Relaxed structures from a DFT study of an O vacancy near the interface of SiO2 on Si(001)

They can include metastable forms and reference structures, such as a clean host or a free molecule. Learned potentials proposed many of the starting structures, and made any amorphous part.

A periodic cell (H6O85Si166, charge +1, net moment 1 μB), relaxed in r2SCAN:
257
Lattice="12.1738 0 0 0 12.1738 0 -0.3008 0.1299 29.8115" pbc="T T T"
O 5.961 6.077 0.093
Si 9.353 11.239 0.088
Si 2.44 8.928 0.391
O 10.427 10.113 0.496
Si 1.453 0.62 0.581
Si 4.467 5.596 0.616
Si 7.455 6.621 0.648
Si 11.711 7.677 0.628
Si 7.112 10.521 0.573
Si 11.936 3.932 0.757
Si 5.72 2.072 0.882
Si 9.628 3.311 0.866
O 9.784 0.324 0.986
Si 2.258 10.912 1.721
Si 3.494 7.343 1.835
Si 7.181 8.575 1.927
Si 10.888 9.418 1.932
Si 6.061 12.168 1.889
Si 0.976 2.377 1.998
Si 4.709 3.755 2.048
Si 8.394 4.949 1.992
Si 12.083 5.883 1.997
Si 9.597 1.411 2.195
Si 4.107 11.55 3.14
Si 5.302 8.005 3.236
Si 0.471 10.366 3.212
Si 2.844 3.054 3.299
Si 1.743 6.631 3.271
Si 9.013 9.079 3.324
Si 7.755 0.69 3.422
Si 6.618 4.255 3.377
Si 10.212 5.541 3.38
Si 11.47 1.772 3.504
Si 3.508 1.188 4.578
Si 5.947 6.158 4.623
Si 1.093 8.516 4.579
Si 4.726 9.794 4.626
Si 10.81 3.68 4.72
Si 2.326 4.875 4.699
Si 8.399 10.943 4.658
Si 12.076 12.089 4.735
Si 7.145 2.468 4.787
Si 9.614 7.326 4.756
Si 1.732 0.588 6.027
Si 5.286 1.817 6.033
Si 0.483 4.286 6.045
Si 4.16 5.498 6.025
Si 7.762 6.708 6.049
Si 11.48 7.943 6.032
Si 2.904 9.145 5.98
Si 6.56 10.358 6.013
Si 9.005 3.062 6.093
Si 10.213 11.543 6.053
Si 9.625 1.215 7.403
Si 1.105 2.441 7.372
Si 4.737 3.663 7.388
Si 8.38 4.891 7.425
Si 12.067 6.113 7.398
Si 3.537 7.332 7.37
Si 7.166 8.538 7.402
Si 10.833 9.735 7.421
Si 2.322 10.949 7.388
Si 5.952 12.179 7.386
Si 7.785 0.624 8.743
Si 11.455 1.843 8.745
Si 2.917 3.066 8.745
Si 1.722 6.712 8.747
Si 6.558 4.259 8.77
Si 10.234 5.502 8.753
Si 5.353 7.919 8.766
Si 9.002 9.122 8.773
Si 0.49 10.379 8.758
Si 4.136 11.561 8.753
Si 3.529 1.235 10.097
Si 7.199 2.446 10.122
Si 10.863 3.678 10.112
Si 2.34 4.889 10.116
Si 5.952 6.082 10.141
Si 9.605 7.288 10.14
Si 1.09 8.535 10.093
Si 4.751 9.75 10.116
Si 8.399 10.979 10.103
Si 12.065 12.213 10.118
Si 2.915 9.127 11.445
Si 1.712 0.65 11.485
Si 5.358 1.834 11.452
Si 9.031 3.09 11.473
Si 0.535 4.266 11.476
Si 4.136 5.485 11.527
Si 7.785 6.664 11.514
Si 11.448 7.914 11.461
Si 6.576 10.38 11.464
Si 10.227 11.611 11.457
Si 9.656 1.285 12.825
Si -0.062 6.092 12.816
Si 7.159 8.536 12.793
Si 10.806 9.756 12.774
Si 2.303 10.952 12.773
Si 5.967 12.211 12.83
Si 1.158 2.474 12.897
Si 4.78 3.629 12.854
Si 8.42 4.853 12.926
Si 3.502 7.34 12.859
Si 8.964 9.185 14.123
Si 0.473 10.32 14.101
Si 4.113 11.543 14.136
Si 7.804 0.737 14.158
Si 11.471 1.893 14.22
Si 10.332 5.5 14.197
Si 5.346 7.969 14.172
Si 3.026 3.003 14.291
Si 6.553 4.217 14.285
Si 1.709 6.691 14.256
Si 9.697 7.393 15.443
Si 8.348 11.058 15.433
Si -0.118 12.151 15.437
Si 5.957 6.157 15.498
Si 3.573 1.095 15.632
Si 2.49 4.888 15.602
Si 1.027 8.54 15.568
Si 4.75 9.775 15.557
Si 7.136 2.384 15.746
Si 10.911 3.704 15.65
Si 7.923 6.583 16.664
Si 10.253 11.435 16.729
Si 1.764 0.103 16.824
Si 2.808 9.347 16.831
Si 6.423 10.922 16.776
Si 8.874 3.545 16.893
Si 0.681 4.32 16.938
Si 11.225 8.459 16.895
Si 5.529 1.044 16.994
Si 4.288 5.568 17.026
O 8.271 5.054 17.138
O 10.703 9.953 17.263
O 2.301 10.816 17.334
O 0.395 5.782 17.599
H 4.775 4.34 17.726
H 9.999 0.147 17.896
O 7.828 7.614 17.925
O 1.285 0.777 18.226
O 1.071 3.361 18.202
O 3.047 8.417 18.173
O 6.876 10.158 18.17
O 9.218 3.089 18.43
O 11.325 7.839 18.402
Si 4.13 7.3 18.663
Si 11.701 6.341 18.841
Si 7.015 8.679 18.821
O 10.367 5.455 18.976
O 5.519 8.085 18.972
Si 1.618 2.108 19.064
Si 4.639 1.347 19.206
O 3.232 2.2 19.26
Si 9.67 4.136 19.593
O 4.351 12.019 19.794
O 3.707 6.715 20.143
O 5.691 2.11 20.181
O 0.41 6.329 20.174
O 7.825 8.835 20.207
O 8.403 4.63 20.437
O 0.826 2.005 20.472
O 10.774 3.407 20.482
H 2.153 11.007 20.577
O 6.071 5.738 20.777
Si 3.484 11.389 21.037
O 10.638 0.858 21.12
H 2.437 7.952 21.08
O 8.688 11.187 21.116
O 8.078 1.536 21.168
Si 11.56 2.2 21.18
Si 4.707 6.357 21.391
Si 6.592 2.049 21.525
Si 7.268 4.944 21.514
Si 8.127 9.725 21.525
Si 9.165 0.447 21.67
Si 0.564 6.943 21.656
O 1.747 8.036 21.746
O 4.234 10.101 21.667
O 6.71 3.549 22.126
O 11.362 7.666 22.077
O 3.376 0.354 22.19
O 5.064 7.7 22.207
O 4.023 5.23 22.324
O 6.744 9.811 22.346
O 9.245 9.085 22.48
O 5.898 1.081 22.635
O 0.815 5.667 22.621
Si 5.247 9.26 22.588
O 11.763 2.656 22.72
O 7.785 5.879 22.735
Si 4.37 1.124 23.195
O 3.915 2.669 23.192
O 10.004 4.644 23.162
Si 10.418 8.284 23.213
O 9.175 0.47 23.293
Si 3.894 4.221 23.583
Si 10.997 3.555 23.826
Si 8.973 5.707 23.819
O 9.734 7.1 24.094
Si 1.099 5.308 24.161
O 11.293 9.205 24.231
O 4.978 9.44 24.189
O 2.477 4.501 24.299
Si 9.891 0.993 24.634
O 4.301 0.402 24.654
O 11.383 0.397 24.686
O 10.048 2.598 24.721
O -0.08 4.338 24.723
O 5.063 4.502 24.679
O 1.164 6.681 25.001
O 1.733 12.048 25.049
O 4.84 7.053 25.105
O 8.408 5.154 25.222
Si 5.44 8.514 25.438
O 7.068 8.514 25.599
Si 3.169 0.112 25.768
Si 4.972 5.626 25.838
Si 11.188 9.391 25.844
Si 0.298 12.171 25.787
O 9.04 0.52 25.906
O 9.594 9.465 26.113
Si 1.119 7.386 26.448
O -0.207 10.729 26.364
O 2.248 8.549 26.494
O 11.853 8.119 26.616
Si 8.072 9.292 26.609
O 3.093 1.443 26.707
Si 7.784 5.105 26.695
O 6.302 5.736 26.742
O 3.706 5.294 26.764
O 7.444 10.781 26.802
O 3.353 11.022 26.764
O 0.497 1.177 26.93
O 4.816 8.956 26.875
O 7.537 3.566 27.13
Si 8.282 12.109 27.176
Si 3.328 9.481 27.253
Si 1.814 1.927 27.577
O 1.83 3.558 27.615
O 1.384 6.215 27.561
O 8.749 5.909 27.724
O 7.304 1.059 27.81
Si 2.497 5.041 27.786
O 8.157 8.506 28.023
O 9.335 11.707 28.339
Si 7.484 2.559 28.367
Si 8.728 7.173 28.765
O 3.011 9.375 28.846
O 1.977 1.355 29.094
O 8.812 2.838 29.226
H -0.116 4.236 29.156
H 5.998 10.443 29.159
O 3.15 5.203 29.262
O 10.25 7.435 29.317
O 6.199 2.755 29.39
O 0.649 8.438 29.798

A periodic cell (H6O85Si166, charge +2), relaxed in r2SCAN:
257
Lattice="12.1738 0 0 0 12.1738 0 -0.3008 0.1299 29.8115" pbc="T T T"
O 0.979 8.341 0.017
O 5.983 6.048 0.124
Si 9.347 11.261 0.11
Si 2.48 8.968 0.381
O 10.379 10.06 0.449
Si 2.6 1.019 0.587
Si 4.485 5.545 0.629
Si 11.735 7.67 0.607
Si 7.093 10.581 0.621
Si 5.053 1.838 0.674
Si 11.874 3.868 0.68
Si 7.47 6.619 0.67
Si 9.478 3.253 0.885
O 9.912 0.264 1.058
Si 2.374 11.022 1.694
Si 3.524 7.344 1.83
Si 6.057 0.085 1.917
Si 1.145 2.418 1.911
Si 7.197 8.598 1.927
Si 10.898 9.437 1.896
Si 8.408 4.965 2.047
Si 12.1 5.837 1.962
Si 4.782 3.7 2.064
Si 9.663 1.384 2.227
Si 0.522 10.427 3.124
Si 1.758 6.634 3.239
Si 5.328 8.006 3.241
Si 4.179 11.54 3.19
Si 2.893 3.151 3.333
Si 9.041 9.088 3.318
Si 7.779 0.688 3.412
Si 11.599 1.784 3.43
Si 6.62 4.263 3.389
Si 10.252 5.545 3.379
Si 1.121 8.555 4.53
Si 3.544 1.222 4.582
Si 5.982 6.162 4.638
Si 10.886 3.673 4.695
Si 2.35 4.925 4.742
Si 4.761 9.785 4.66
Si 8.433 10.963 4.657
Si -0.047 12.108 4.712
Si 7.2 2.473 4.785
Si 9.651 7.34 4.753
Si 1.771 0.602 6.022
Si 5.33 1.838 6.03
Si 4.198 5.527 6.044
Si 7.798 6.726 6.047
Si 11.52 7.974 6.009
Si 2.922 9.149 5.975
Si 6.604 10.362 6.019
Si 10.255 11.561 6.031
Si 9.063 3.068 6.069
Si 0.513 4.31 6.06
Si 9.667 1.229 7.398
Si 1.138 2.45 7.376
Si 4.772 3.674 7.396
Si 8.426 4.899 7.411
Si 12.09 6.143 7.398
Si 3.561 7.35 7.387
Si 7.209 8.551 7.413
Si 10.877 9.76 7.41
Si 2.358 10.961 7.389
Si 5.989 12.194 7.386
Si 7.82 0.64 8.737
Si 11.487 1.858 8.747
Si 2.953 3.071 8.747
Si 6.603 4.271 8.761
Si 10.265 5.521 8.752
Si 1.75 6.721 8.752
Si 5.389 7.936 8.77
Si 9.043 9.145 8.77
Si 0.522 10.395 8.757
Si 4.169 11.575 8.751
Si -0.075 0.054 10.119
Si 3.561 1.242 10.105
Si 7.232 2.459 10.122
Si 10.892 3.693 10.111
Si 2.364 4.892 10.116
Si 5.985 6.091 10.135
Si 9.632 7.307 10.134
Si 1.121 8.546 10.09
Si 4.786 9.766 10.12
Si 8.438 10.999 10.101
Si 2.941 9.137 11.447
Si 1.737 0.661 11.489
Si 5.391 1.848 11.454
Si 9.063 3.102 11.472
Si 0.566 4.272 11.48
Si 4.172 5.487 11.522
Si 7.817 6.68 11.515
Si 11.477 7.925 11.461
Si 6.607 10.403 11.467
Si 10.253 11.633 11.459
Si 9.683 1.3 12.832
Si -0.035 6.102 12.809
Si 3.533 7.341 12.847
Si 7.183 8.552 12.785
Si 10.834 9.771 12.76
Si 2.33 10.961 12.773
Si 5.998 12.228 12.838
Si 1.184 2.482 12.904
Si 4.805 3.637 12.86
Si 8.445 4.864 12.921
Si 8.99 9.206 14.126
Si 0.488 10.33 14.107
Si 4.132 11.554 14.138
Si 7.83 0.754 14.17
Si 11.493 1.909 14.227
Si 10.364 5.506 14.202
Si 5.372 7.98 14.179
Si 3.051 3.011 14.298
Si 6.587 4.226 14.289
Si 1.74 6.69 14.262
Si 9.724 7.406 15.423
Si 8.365 11.067 15.44
Si -0.103 12.162 15.437
Si 5.977 6.162 15.492
Si 3.592 1.101 15.637
Si 2.517 4.892 15.614
Si 1.047 8.541 15.554
Si 4.769 9.786 15.551
Si 10.931 3.716 15.663
Si 7.157 2.397 15.76
Si 7.949 6.602 16.673
Si 10.271 11.448 16.741
Si 1.773 0.112 16.831
Si 2.824 9.351 16.846
Si 6.436 10.937 16.794
Si 8.894 3.56 16.919
Si 11.242 8.465 16.915
Si 5.542 1.059 17.001
Si 0.697 4.335 16.957
Si 4.319 5.574 17.04
O 8.295 5.075 17.132
O 10.735 9.963 17.257
O 2.312 10.82 17.328
O 0.419 5.8 17.611
H 4.81 4.337 17.719
H 10.019 0.153 17.913
O 7.851 7.645 17.913
O 1.274 0.78 18.224
O 1.058 3.362 18.212
O 3.069 8.415 18.173
O 6.889 10.172 18.181
O 11.336 7.841 18.411
O 9.221 3.112 18.456
Si 4.151 7.301 18.685
Si 7.034 8.692 18.836
Si 11.721 6.343 18.864
O 10.389 5.453 18.978
O 5.542 8.088 18.966
Si 1.605 2.107 19.076
Si 4.626 1.352 19.203
O 3.22 2.204 19.239
Si 9.685 4.15 19.629
O 4.34 12.015 19.761
O 5.669 2.129 20.163
O 0.426 6.336 20.193
O 3.727 6.71 20.151
O 7.849 8.831 20.213
O 0.819 1.998 20.482
O 10.788 3.415 20.51
O 8.43 4.668 20.472
H 2.141 11.013 20.546
O 6.091 5.736 20.817
Si 3.468 11.399 21.017
O 10.631 0.866 21.144
O 8.05 1.475 21.072
H 2.398 7.995 21.149
Si 11.562 2.199 21.214
O 8.756 11.144 21.156
Si 4.72 6.359 21.415
Si 6.592 2.022 21.493
Si 7.281 4.929 21.556
Si 8.137 9.704 21.552
Si 9.15 0.444 21.667
Si 0.541 6.925 21.695
O 4.21 10.115 21.662
O 1.694 8.049 21.801
O 3.357 0.395 22.134
O 6.741 3.508 22.114
O 11.305 7.59 22.1
O 5.064 7.721 22.2
O 4.026 5.24 22.344
O 6.725 9.843 22.311
O 9.189 9.003 22.535
O 5.891 1.05 22.589
O 0.82 5.645 22.643
Si 5.237 9.283 22.581
O 11.779 2.645 22.751
O 7.769 5.821 22.818
Si 4.367 1.122 23.162
O 3.951 2.676 23.191
O 9.984 4.581 23.229
O 9.07 0.557 23.281
Si 10.38 8.21 23.257
Si 3.908 4.223 23.602
Si 11.012 3.517 23.882
Si 8.953 5.632 23.907
Si 1.108 5.291 24.186
O 9.716 7.032 24.164
O 11.282 9.142 24.237
O 4.979 9.461 24.178
O 2.486 4.481 24.313
O 11.294 0.261 24.571
O 4.281 0.365 24.597
Si 9.843 0.958 24.635
O 5.075 4.522 24.694
O 10.107 2.543 24.797
O -0.066 4.322 24.757
O 1.702 12.002 24.949
O 1.173 6.663 25.025
O 4.825 7.077 25.1
O 8.4 5.05 25.307
Si 5.444 8.534 25.427
O 7.071 8.519 25.574
Si 0.255 12.148 25.666
Si 3.123 12.274 25.692
Si 4.974 5.657 25.844
Si 11.191 9.376 25.846
O 8.989 0.486 25.903
O 9.601 9.458 26.122
O -0.2 10.725 26.332
Si 1.129 7.386 26.464
O 2.256 8.551 26.489
O 3.017 1.465 26.575
O 11.864 8.119 26.637
Si 8.079 9.261 26.609
O 0.412 1.259 26.693
O 6.303 5.796 26.744
O 3.312 11.044 26.729
Si 7.728 5.04 26.769
O 3.708 5.318 26.771
O 4.821 8.997 26.857
O 7.447 10.734 26.85
O 7.337 3.544 27.241
Si 3.327 9.506 27.228
Si 8.222 12.11 27.189
Si 1.717 1.952 27.412
O 1.806 3.578 27.563
O 1.4 6.234 27.596
O 7.158 1.002 27.76
Si 2.501 5.042 27.786
O 8.73 5.802 27.804
O 8.169 8.422 27.991
Si 7.09 2.473 28.418
O 9.287 11.798 28.374
Si 8.742 7.121 28.775
O 3.027 9.402 28.828
O 1.73 1.269 28.88
H -0.177 4.251 29.091
O 5.633 2.511 29.171
H 6.011 10.474 29.19
O 3.159 5.159 29.272
O 10.275 7.402 29.308
O 8.308 2.737 29.455

A periodic cell (H6O85Si166, charge +2), relaxed in r2SCAN:
257
Lattice="12.1738 0 0 0 12.1738 0 -0.3008 0.1299 29.8115" pbc="T T T"
O 7.876 2.622 0.115
O 5.979 6.131 0.059
Si 9.375 11.324 0.09
Si 2.463 8.917 0.365
Si 11.646 3.912 0.627
Si 4.497 5.62 0.6
Si 11.706 7.73 0.617
O 10.503 10.274 0.557
Si 7.138 10.588 0.577
Si 1.716 0.719 0.737
Si 6.025 2.231 0.658
Si 7.449 6.69 0.652
O 9.787 0.509 0.872
Si 9.248 3.334 1.082
Si 6.109 0.129 1.806
Si 3.498 7.348 1.826
Si 2.279 10.878 1.75
Si 0.872 2.492 1.921
Si 12.015 5.865 1.914
Si 7.179 8.639 1.922
Si 10.906 9.469 1.948
Si 4.862 3.777 1.98
Si 8.314 5.117 2.149
Si 9.587 1.396 2.248
Si 4.168 11.638 3.099
Si 2.901 3.072 3.173
Si 1.713 6.611 3.208
Si 5.301 8.037 3.231
Si 0.481 10.375 3.248
Si 9.018 9.109 3.325
Si 7.74 0.667 3.435
Si 10.228 5.585 3.413
Si 11.476 1.791 3.509
Si 6.572 4.333 3.478
Si 3.504 1.232 4.538
Si 2.343 4.875 4.631
Si 1.098 8.496 4.566
Si 4.73 9.839 4.593
Si 10.814 3.701 4.727
Si 5.931 6.228 4.68
Si 8.402 10.955 4.678
Si 12.093 12.112 4.745
Si 7.168 2.487 4.784
Si 9.625 7.373 4.776
Si 1.751 0.619 6.019
Si 5.293 1.849 6.014
Si 0.511 4.294 6.019
Si 4.138 5.523 6.024
Si 11.492 7.971 6.045
Si 2.911 9.164 5.954
Si 6.555 10.377 6.016
Si 9.011 3.081 6.101
Si 7.771 6.749 6.069
Si 10.219 11.565 6.058
Si 9.634 1.236 7.409
Si 1.118 2.461 7.369
Si 4.738 3.687 7.379
Si 8.388 4.915 7.426
Si 12.086 6.123 7.383
Si 3.526 7.357 7.368
Si 7.168 8.567 7.418
Si 10.848 9.764 7.429
Si 2.329 10.966 7.372
Si 5.946 12.204 7.375
Si 7.786 0.642 8.737
Si 11.467 1.862 8.745
Si 2.928 3.082 8.744
Si 10.25 5.515 8.744
Si 1.722 6.734 8.75
Si 4.139 11.574 8.747
Si 6.562 4.278 8.764
Si 5.353 7.928 8.765
Si 9.011 9.15 8.777
Si 0.504 10.402 8.759
Si -0.098 0.059 10.12
Si 3.533 1.248 10.094
Si 7.202 2.463 10.117
Si 10.873 3.694 10.111
Si 2.348 4.906 10.113
Si 5.956 6.095 10.141
Si 9.616 7.304 10.13
Si 1.094 8.555 10.095
Si 4.753 9.763 10.112
Si 8.405 11.001 10.105
Si 5.365 1.844 11.449
Si 2.921 9.138 11.445
Si 1.721 0.663 11.488
Si 9.038 3.103 11.468
Si 0.545 4.28 11.476
Si 4.143 5.495 11.528
Si 7.795 6.675 11.508
Si 11.452 7.928 11.46
Si 6.581 10.391 11.46
Si 10.235 11.628 11.457
Si 9.662 1.299 12.824
Si -0.055 6.103 12.815
Si 7.167 8.546 12.787
Si 10.81 9.769 12.771
Si 2.309 10.962 12.773
Si 5.973 12.22 12.829
Si 1.166 2.486 12.897
Si 4.786 3.637 12.854
Si 8.428 4.863 12.923
Si 3.508 7.349 12.858
Si 8.97 9.194 14.119
Si 0.479 10.324 14.098
Si 4.121 11.547 14.135
Si 7.811 0.744 14.158
Si 11.478 1.902 14.22
Si 10.34 5.506 14.197
Si 5.355 7.974 14.168
Si 3.033 3.009 14.291
Si 6.561 4.223 14.283
Si 1.716 6.698 14.256
Si 9.704 7.401 15.438
Si 8.355 11.063 15.433
Si -0.113 12.154 15.43
Si 5.964 6.162 15.494
Si 3.58 1.098 15.63
Si 2.496 4.894 15.602
Si 1.033 8.545 15.568
Si 4.758 9.777 15.555
Si 7.142 2.389 15.749
Si 10.917 3.709 15.653
Si 7.931 6.589 16.66
Si 10.261 11.44 16.728
Si 1.769 0.102 16.816
Si 2.817 9.345 16.833
Si 6.431 10.921 16.775
Si 8.88 3.551 16.9
Si 0.689 4.321 16.94
Si 11.231 8.463 16.895
Si 5.536 1.039 16.99
Si 4.296 5.568 17.022
O 8.28 5.062 17.135
O 10.711 9.958 17.261
O 2.312 10.817 17.329
O 0.396 5.782 17.598
H 4.785 4.337 17.713
H 10.008 0.155 17.893
O 7.836 7.621 17.919
O 1.278 0.775 18.213
O 1.084 3.361 18.202
O 3.056 8.414 18.175
O 6.879 10.159 18.172
O 9.217 3.099 18.439
O 11.328 7.841 18.401
Si 4.138 7.294 18.664
Si 11.706 6.343 18.842
Si 7.019 8.678 18.82
O 10.372 5.458 18.99
O 5.527 8.078 18.973
Si 1.625 2.099 19.056
Si 4.642 1.323 19.2
O 3.238 2.178 19.251
Si 9.683 4.135 19.605
O 4.36 11.994 19.793
O 3.724 6.696 20.143
O 5.691 2.091 20.173
O 0.424 6.333 20.17
O 7.824 8.825 20.211
O 0.839 1.989 20.467
O 10.795 3.398 20.479
O 8.433 4.621 20.479
H 2.176 10.944 20.566
O 6.095 5.715 20.791
Si 3.499 11.349 21.032
O 10.647 0.845 21.112
O 8.078 1.5 21.141
H 2.434 7.967 21.103
O 8.712 11.155 21.136
Si 11.574 2.184 21.171
Si 4.723 6.332 21.388
Si 6.596 2.015 21.51
Si 7.278 4.911 21.54
Si 8.14 9.696 21.535
Si 9.175 0.43 21.657
Si 0.578 6.915 21.662
O 4.26 10.074 21.681
O 1.745 8.022 21.774
O 6.716 3.507 22.128
O 11.365 7.596 22.116
O 3.37 0.309 22.188
O 5.079 7.666 22.216
O 4.041 5.204 22.323
O 6.764 9.78 22.373
O 9.252 9.033 22.482
O 5.901 1.042 22.618
O 0.857 5.624 22.605
Si 5.267 9.223 22.599
O 11.782 2.633 22.716
O 7.772 5.817 22.797
Si 4.372 1.091 23.174
O 3.912 2.634 23.16
O 10.026 4.624 23.177
Si 10.414 8.234 23.232
O 9.177 0.483 23.282
Si 3.912 4.181 23.566
Si 11.031 3.537 23.824
Si 8.983 5.659 23.854
Si 1.134 5.281 24.147
O 9.719 7.066 24.132
O 11.287 9.167 24.244
O 4.993 9.37 24.207
O 2.509 4.471 24.305
O 4.309 0.392 24.648
Si 9.91 0.983 24.616
O 11.386 0.346 24.667
O 10.097 2.58 24.735
O -0.045 4.317 24.721
O 5.087 4.426 24.67
O 1.195 6.659 24.981
O 1.741 12.019 25.044
O 4.919 6.97 25.16
O 8.457 5.069 25.272
Si 5.473 8.456 25.452
O 7.101 8.467 25.617
Si 0.301 12.133 25.769
Si 3.18 12.257 25.754
O 9.051 0.532 25.892
Si 5.007 5.522 25.851
Si 11.206 9.352 25.854
O 9.62 9.422 26.162
Si 1.149 7.349 26.433
O -0.191 10.697 26.368
O 2.282 8.508 26.496
O 11.887 8.085 26.619
Si 8.083 9.284 26.613
O 3.085 1.405 26.714
O 3.382 10.99 26.741
Si 7.865 5.072 26.754
O 3.727 5.2 26.766
O 6.323 5.527 26.788
O 7.462 10.779 26.754
O 0.484 1.156 26.909
O 4.845 8.916 26.884
Si 8.294 12.102 27.144
Si 3.358 9.454 27.236
O 7.815 3.56 27.387
O 1.407 6.169 27.541
Si 1.8 1.894 27.553
O 1.828 3.514 27.687
O 8.779 5.992 27.72
O 7.282 1.028 27.773
Si 2.517 5.001 27.794
O 8.113 8.559 28.064
Si 7.068 2.508 28.311
O 9.336 11.725 28.325
O 5.506 2.57 28.827
Si 8.728 7.236 28.778
O 3.032 9.379 28.834
H 11.749 4.191 29.018
O 1.9 1.244 29.074
H 6.078 10.5 29.131
O 3.161 5.212 29.268
O 10.248 7.543 29.298
O 0.657 8.465 29.794
